Relaxed point defects in InNbHf2 (Cmcm)

Each is one defect in a periodic cell, named by the atoms that it adds and removes. Nearby atoms may have rearranged, and its site needn't be the most stable one. Unless it was free, the lattice is the bulk crystal's, which may come from another functional.

One interstitial O atom (Hf24In12Nb12O), relaxed in r2SCAN with the lattice free:
49
Lattice="0 -0.0362 -9.977 -9.7357 -5.0933 4.9698 -19.4714 0.0724 19.9541" pbc="T T T"
Nb -3.236 -1.428 -6.278
Hf -4.873 -1.045 -3.764
Nb -3.236 -1.592 -1.429
Hf -11.335 -4.088 -1.257
Hf -8.115 -4.081 -1.265
In -6.477 -1.614 -1.251
Nb -9.72 -1.401 -1.259
O -3.236 -0.002 -0.007
In -9.733 -3.498 1.245
Hf -11.351 -1.034 1.246
Hf -8.092 -1.03 1.235
Hf -4.831 -1.034 1.239
Nb -12.971 -3.705 1.257
Hf -14.567 -4.062 3.717
Hf -11.376 -4.062 3.717
Hf -8.115 -4.066 3.722
In -12.971 -1.582 3.742
In -6.474 -1.599 3.712
Nb -9.715 -1.393 3.726
In -16.212 -3.482 6.207
In -9.73 -3.482 6.207
Hf -14.602 -0.991 6.236
Hf -11.341 -0.991 6.236
Hf -8.092 -1.016 6.221
Nb -12.971 -3.504 6.385
Hf -21.077 -4.07 8.698
Hf -14.608 -4.051 8.72
Hf -17.828 -4.045 8.712
In -19.466 -1.578 8.726
In -12.971 -1.57 8.741
Nb -16.223 -1.365 8.718
Nb -19.451 -3.668 11.207
In -22.707 -3.479 11.192
In -16.21 -3.462 11.222
Hf -21.112 -0.998 11.216
Hf -17.851 -0.994 11.212
Hf -14.592 -0.998 11.223
Hf -24.327 -4.027 13.687
Hf -21.087 -4.027 13.687
Hf -17.828 -4.03 13.699
In -19.469 -1.562 13.689
Nb -16.228 -1.357 13.703
Nb -25.959 -3.659 16.192
Nb -19.455 -3.659 16.192
In -22.707 -3.454 16.17
Hf -21.07 -0.973 16.19
Hf -17.85 -0.98 16.198
Hf -24.337 -4.033 18.675
Nb -25.963 -3.632 21.184
